Relaxed surfaces of BiTa7O19 (P-6c2)

Miller indices refer to the conventional cell with roughly a = 6.2 Å, c = 20.0 Å. A slab's termination, or an adsorbate's site, needn't be the most stable one. Unless it was free, the lattice is the bulk crystal's, which may come from another functional.

A (10-10) slab (4 Bi, 76 O and 28 Ta atoms), relaxed in r2SCAN with the first 38 atoms held:
108
Lattice="6.2261 0 0 0 20.0554 0 0 0 24.5807" pbc="T T F"
O 3.878 3.081 10.192
O 3.878 6.946 10.192
O 2.348 13.109 10.192
O 2.348 16.974 10.192
O 5.65 1.145 11.248
O 5.65 8.883 11.248
O 0.576 11.172 11.248
O 0.576 18.911 11.248
O 1.583 3.081 11.516
Ta 5.351 3.136 11.512
O 1.583 6.946 11.516
Ta 5.351 6.892 11.512
O 4.643 13.109 11.516
Ta 0.875 13.164 11.512
Ta 0.875 16.919 11.512
O 4.643 16.974 11.516
O 5.588 5.014 11.739
O 0.638 15.042 11.739
O 3.878 3.081 12.842
O 3.878 6.946 12.842
O 2.348 13.109 12.842
O 2.348 16.974 12.842
Bi 0 0 13.314
O 0 2.687 13.314
O 0 7.341 13.314
Bi 0 10.028 13.314
O 0 12.715 13.314
O 0 17.368 13.314
Ta 1.998 3.136 13.457
O 1.683 5.014 13.549
Ta 1.998 6.892 13.457
Ta 4.229 13.164 13.457
O 4.543 15.042 13.549
Ta 4.229 16.919 13.457
O 2.077 1.145 13.848
O 2.077 8.883 13.848
O 4.149 11.172 13.848
O 4.149 18.911 13.848
O 5.834 2.884 6.589
O 5.834 7.144 6.589
O 0.392 12.911 6.589
O 0.392 17.172 6.589
O 2.974 2.637 7.881
O 2.974 7.391 7.881
O 3.252 12.665 7.881
O 3.252 17.419 7.881
Ta 4.926 3.132 8.035
Ta 4.926 6.895 8.035
Ta 1.3 13.16 8.035
Ta 1.3 16.923 8.035
Bi 3.113 0 8.138
O 4.665 5.014 8.063
Bi 3.113 10.028 8.138
O 1.561 15.042 8.063
O 5.134 1.083 8.542
O 5.134 8.945 8.542
O 1.092 11.111 8.542
O 1.092 18.973 8.542
O 2.051 5.014 9.224
O 4.175 15.042 9.224
Ta 2.055 3.135 9.536
Ta 2.055 6.893 9.536
Ta 4.171 13.162 9.536
Ta 4.171 16.921 9.536
O 1.723 1.09 9.551
O 0.046 3.255 9.572
O 0.046 6.773 9.572
O 1.723 8.937 9.551
O 4.503 11.118 9.551
O 6.18 13.283 9.572
O 6.18 16.8 9.572
O 4.503 18.965 9.551
Ta 0 0 9.689
Ta 0 10.028 9.689
O 5.288 5.014 14.713
O 0.938 15.042 14.713
O 4.704 1.194 14.955
O 3.175 3.559 15.049
O 3.175 6.468 15.049
O 4.704 8.834 14.955
O 1.522 11.221 14.955
O 3.051 13.587 15.049
O 3.051 16.496 15.049
O 1.522 18.862 14.955
Ta 5.241 3.14 15.059
Ta 5.241 6.888 15.059
Ta 0.985 13.168 15.059
Ta 0.985 16.916 15.059
Ta 3.113 0 15.235
Ta 3.113 10.028 15.235
O 0.809 3.128 15.735
O 0.809 6.9 15.735
O 5.417 13.156 15.735
O 5.417 16.927 15.735
O 2.535 1.274 16.643
O 2.535 8.754 16.643
O 3.691 11.302 16.643
O 3.691 18.781 16.643
Ta 2.619 3.202 16.772
Ta 2.619 6.826 16.772
Ta 3.607 13.229 16.772
Ta 3.607 16.854 16.772
O 4.498 3.17 16.962
O 4.498 6.858 16.962
O 1.728 13.197 16.962
O 1.728 16.886 16.962
O 2.266 5.014 17.505
O 3.96 15.042 17.505

A (0001) slab (4 Bi, 76 O and 28 Ta atoms), relaxed in r2SCAN:
108
Lattice="6.2261 0 0 0 10.7839 0 0 0 34.9554" pbc="T T F"
O 0.626 5.184 7.275
O 1.464 8.845 7.346
O 0.734 2.093 7.377
O 3.309 1.776 8.612
Ta 1.23 2.044 9.014
Ta 0.753 5.424 8.959
O 5.989 7.319 9.017
Ta 1.128 8.985 9.016
O 5.597 9.888 9.048
O 4.624 5.253 9.138
O 2.352 3.883 9.179
O 2.292 6.672 9.203
O 1.855 0.08 9.342
Ta 4.03 0.096 9.485
Ta 4.255 3.308 9.48
O 3.318 8.92 9.506
O 5.408 1.546 9.578
Ta 4.129 7.113 9.563
O 0.044 3.66 9.727
O 3.829 0.288 11.34
O 1.595 2.073 11.326
O 4.057 3.184 11.32
O 0.611 5.665 11.339
O 0.993 8.446 11.296
O 4.433 7.17 11.392
Bi 0.168 3.665 12.258
Ta 0.095 7.184 12.397
Ta 3.025 1.792 12.537
Bi 3.005 8.942 12.62
O 2.463 0.239 13.565
O 4.71 2.067 13.594
O 2.077 3.106 13.628
O 5.69 5.636 13.633
O 1.628 7.418 13.603
O 5.163 8.423 13.555
O 3.084 8.983 15.09
O 0.013 3.569 15.224
O 0.74 1.252 15.54
Ta 5.106 1.898 15.508
O 3.86 4.094 15.536
Ta 5.333 5.378 15.522
O 3.882 6.762 15.54
Ta 5.106 8.792 15.542
O 0.77 9.394 15.543
O 4.658 10.747 15.509
O 1.602 5.404 15.583
Ta 1.989 3.482 15.654
Ta 1.973 7.342 15.683
Ta 2.24 10.781 15.661
O 3.102 1.801 15.779
O 6.216 7.159 15.81
O 5.165 2.232 17.436
O 4.801 8.744 17.44
O 1.688 3.352 17.515
O 5.572 5.163 17.471
O 2.052 7.624 17.519
O 2.459 10.554 17.485
O 3.103 1.767 19.145
O 6.215 7.193 19.177
Ta 5.086 1.95 19.273
Ta 5.353 5.389 19.295
Ta 5.102 8.874 19.302
O 4.715 0.012 19.373
O 0.769 1.37 19.415
Ta 1.993 3.4 19.413
O 3.883 4.002 19.413
O 1.545 5.355 19.446
O 3.853 6.644 19.415
Ta 1.993 7.29 19.448
O 0.747 9.486 19.419
Ta 2.22 10.77 19.434
O 3.126 8.961 19.732
O 6.197 3.591 19.865
O 2.577 0.244 21.322
O 5.19 8.498 21.327
O 4.741 2.026 21.352
O 2.05 3.031 21.4
O 5.577 5.631 21.39
O 1.597 7.459 21.361
Bi 6.118 3.55 22.336
Ta 6.138 7.184 22.419
Ta 3.208 1.792 22.558
Bi 3.281 9.057 22.697
O 3.724 0.273 23.617
O 1.32 1.778 23.563
O 0.716 5.68 23.616
O 4.708 7.465 23.63
O 0.944 8.576 23.636
O 4.106 3.054 23.659
O 3.157 9.052 25.229
Ta 1.016 1.721 25.393
O 0.205 3.528 25.45
O 2.295 6.938 25.377
Ta 0.917 5.488 25.471
Ta 1.141 8.7 25.475
O 4.968 5.472 25.613
O 5.405 1.28 25.752
O 5.465 9.275 25.776
O 1.511 10.645 25.818
O 2.876 1.927 25.938
Ta 4.241 3.593 25.94
O 2.484 4.496 25.907
Ta 4.343 7.436 25.941
Ta 3.866 0.032 25.997
O 0.196 7.168 26.343
O 4.577 3.453 27.61
O 3.847 7.485 27.578
O 3.739 10.576 27.68

A (10-12) slab (6 Bi, 114 O and 42 Ta atoms), relaxed in r2SCAN with the first 72 atoms held:
162
Lattice="6.2261 0 0 0 22.7709 0 0 0 29.6775" pbc="T T F"
O 1.683 0.9 11.834
O 1.43 12.286 11.834
O 3.878 2.937 12.127
O 5.461 14.322 12.127
Ta 4.236 9.957 12.199
Ta 5.103 21.343 12.199
O 0 10.078 12.422
O 3.113 21.464 12.422
Ta 1.998 2.597 12.643
Ta 1.115 13.983 12.643
O 0 3.061 12.73
O 0.576 7.414 12.724
O 2.348 9.62 12.711
O 3.113 14.446 12.73
O 2.537 18.799 12.724
O 0.765 21.005 12.711
O 5.181 0.376 12.808
O 4.158 11.762 12.808
O 2.077 4.166 13.93
Ta 0.875 9.042 13.901
O 4.643 8.992 13.878
O 1.036 15.552 13.93
Ta 2.238 20.428 13.901
O 4.696 20.378 13.878
O 3.113 1.627 14
Ta 5.103 1.88 13.978
Bi 0 5.427 14.002
O 0 13.013 14
Ta 4.236 13.265 13.978
Bi 3.113 16.813 14.002
O 0.765 1.638 14.542
O 2.348 13.024 14.542
O 4.725 3.693 14.81
O 4.614 15.079 14.81
O 4.149 6.182 15.014
O 2.348 8.365 15.046
O 0.638 10.589 14.989
O 5.19 17.568 15.014
O 0.765 19.75 15.046
O 2.475 21.975 14.989
O 0 7.794 15.275
O 3.113 19.179 15.275
Ta 3.113 4.576 15.585
Ta 4.229 8.121 15.613
Ta 0 15.961 15.585
Ta 5.111 19.507 15.613
Ta 2.238 0.965 15.679
O 4.696 1.011 15.709
Ta 0.875 12.35 15.679
O 4.643 12.397 15.709
O 1.501 5.71 15.894
O 1.612 17.095 15.894
O 2.537 2.844 16.389
O 0.576 14.229 16.389
O 4.543 9.732 16.583
O 4.796 21.117 16.583
O 0.765 0.383 16.876
Ta 1.123 7.404 16.948
O 2.348 11.769 16.876
Ta 1.99 18.789 16.948
O 3.113 7.525 17.171
O 0 18.91 17.171
Ta 5.111 0.044 17.392
Ta 4.229 11.429 17.392
O 3.113 0.507 17.479
O 3.689 4.86 17.473
O 5.461 7.066 17.46
O 0 11.892 17.479
O 5.65 16.246 17.473
O 3.878 18.452 17.46
O 1.045 9.208 17.557
O 2.068 20.594 17.557
O 0.091 0.804 7.288
O 3.022 12.189 7.288
O 3.521 0.539 7.555
O 5.818 11.925 7.555
Ta 1.798 1.32 7.806
O 2.095 3.174 7.83
Ta 1.315 12.705 7.806
O 1.018 14.56 7.83
O 4.055 9.78 8.119
O 5.284 21.166 8.119
Ta 4.977 0.113 8.771
Ta 4.362 11.499 8.771
O 6.208 4.179 9.14
O 5.313 7.004 9.138
O 3.131 15.565 9.14
O 4.026 18.39 9.138
Bi 3.464 8.12 9.31
Bi 5.875 19.505 9.31
O 1.607 0.625 9.425
Ta 1.872 4.355 9.385
O 1.506 12.01 9.425
Ta 1.241 15.741 9.385
O 1.674 6.196 9.846
O 1.439 17.581 9.846
O 5.291 1.755 9.891
O 3.73 4.214 9.877
O 4.048 13.141 9.891
O 5.609 15.599 9.877
O 5.646 10.885 10.125
O 3.693 22.27 10.125
O 1.12 8.723 10.363
O 1.993 20.109 10.363
O 3.171 10.44 10.485
O 6.168 21.826 10.485
Ta 5.291 3.484 10.734
Ta 0.085 7.074 10.7
Ta 4.048 14.869 10.734
Ta 3.028 18.459 10.7
O 1.479 3.399 10.925
Ta 1.198 10.633 10.918
O 1.634 14.785 10.925
Ta 1.915 22.018 10.918
O 4.611 8.284 11.178
O 4.729 19.67 11.178
O 5.732 5.375 11.568
O 3.607 16.761 11.568
O 5.274 1.724 18.566
Ta 1.167 10.783 18.619
O 4.065 13.11 18.566
Ta 1.946 22.168 18.619
O 1.595 6.538 18.692
Ta 3.96 6.461 18.661
Ta 5.38 17.846 18.661
O 1.518 17.923 18.692
O 3.132 10.518 18.893
O 6.207 21.903 18.893
Bi 3.172 3.042 19.115
Bi 6.167 14.428 19.115
O 5.52 10.566 19.398
O 3.819 21.952 19.398
O 5.526 5.66 19.61
O 3.814 17.045 19.61
O 1.641 1.094 19.658
O 1.472 12.479 19.658
O 3.981 8.059 19.868
O 5.358 19.445 19.868
O 3.021 5.15 20.006
O 1.305 9.234 19.989
O 0.092 16.536 20.006
O 1.808 20.619 19.989
Ta 1.054 5.502 20.205
Ta 2.06 16.887 20.205
Ta 6.057 1.873 20.256
Ta 3.282 13.258 20.256
O 0.976 3.557 20.375
O 2.137 14.943 20.375
Ta 4.186 9.845 20.612
Ta 5.153 21.23 20.612
O 4.538 2.823 20.792
O 4.801 14.208 20.792
O 5.69 0.281 21.203
O 3.649 11.667 21.203
O 1.074 6.755 21.641
Ta 1.145 8.677 21.65
O 2.039 18.141 21.641
Ta 1.968 20.063 21.65
O 5.656 9.476 21.891
O 3.683 20.862 21.891
O 2.794 9.317 22.165
O 0.319 20.702 22.165

A (10-11) slab (4 Bi, 76 O and 28 Ta atoms), relaxed in r2SCAN with the first 43 atoms held:
108
Lattice="6.2261 0 0 3.113 20.7676 0 0 0 25.813" pbc="T T F"
O 6.226 10.412 10.939
Ta 5.103 4.358 11.029
O 3.113 4.117 11.108
O 4.149 8.784 11.054
O 5.65 19.143 11.147
Ta 4.229 10.809 11.194
O 4.725 6.314 11.424
O 0.765 4.252 11.633
O 2.348 14.648 11.589
O 4.543 12.598 11.77
Ta 2.238 0.23 11.919
O 4.696 0.176 11.909
Ta 3.113 7.351 11.977
O 1.501 8.525 12.018
O 6.226 14.906 12.147
Ta 4.229 14.435 12.169
O 2.475 1.984 12.626
Ta 7.349 10.415 12.657
O 3.113 10.584 12.846
O 7.271 12.311 12.838
Bi 6.226 17.501 12.845
Ta 2.238 3.857 12.894
O 4.696 3.908 12.912
O 4.149 16.257 13.063
O 2.537 5.848 13.156
O 5.461 10.204 13.233
O 3.878 20.599 13.189
O 6.226 20.096 13.543
Ta 7.349 14.042 13.632
O 3.113 13.801 13.711
O 8.304 18.468 13.658
O 3.689 8.059 13.75
Ta 8.224 20.492 13.797
O 7.727 15.998 14.027
O 0.765 3.564 14.193
O 5.461 13.936 14.237
O 4.796 1.514 14.373
O 1.53 9.86 14.512
Ta 3.988 9.914 14.523
Ta 3.113 17.034 14.581
O 4.725 18.209 14.622
Ta 5.111 3.352 14.772
O 3.113 3.822 14.751
O 2.719 1.076 7.131
O 4.052 13.844 7.34
O 6.019 11.404 7.387
O 2.59 11.2 7.747
Ta 4.303 12.031 7.725
O 7.176 17.892 7.805
Bi 2.883 19.093 7.803
O 6.045 0.636 8.306
O 2.81 5.277 8.336
O 6.17 15.145 8.384
O 4.394 17.275 8.509
Ta 1.799 1.046 8.599
Ta 4.29 15.376 8.571
O 4.906 19.7 8.66
O 7.024 9.232 8.766
O 1.524 2.869 9.041
Ta 7.32 11.014 8.995
O 2.435 15.282 9.089
Ta 6.169 18.331 9.274
O 6.104 5.225 9.515
O 4.542 11.78 9.476
O 7.887 19.521 9.536
Ta 1.796 4.671 9.607
O 7.051 12.952 9.722
Ta 5.144 0.749 10.085
O 3.137 0.829 10.076
Ta 7.108 14.799 10.085
O 5.114 2.632 10.179
Bi 6.342 7.717 10.287
O 4.7 14.847 10.321
O 2.425 10.853 10.474
O 6.609 16.841 10.466
O 2.015 6.581 10.561
O 0.738 0.587 10.745
O 3.813 11.637 15.348
Ta 5.245 20.096 15.33
O 3.179 20.475 15.43
O 2.187 1.205 15.504
Ta 3.986 13.635 15.472
O 5.31 5.162 15.647
O 5.494 9.251 15.635
O 7.924 13.451 15.633
O 3.625 15.476 15.703
Bi 3.188 6.714 15.753
O 7.051 19.895 15.963
O 6.312 2.538 16.199
O 2.994 8.894 16.15
Ta 2.161 2.973 16.3
Ta 7.25 9.26 16.253
O 8.764 17.872 16.342
O 1.622 4.806 16.767
O 3.974 2.815 16.946
O 7.195 7.387 16.883
O 5.213 13.38 16.961
Ta 8.855 19.644 16.99
Ta 6.988 12.745 17.148
Ta 6.065 5.724 17.247
O 4.514 19.581 17.152
O 7.187 10.818 17.311
O 4.544 6.769 17.497
Ta 5.78 2.359 17.964
O 1.409 2.345 18.148
O 5.391 0.469 18.184
O 5.715 4.279 18.473
O 7.733 13.444 18.532
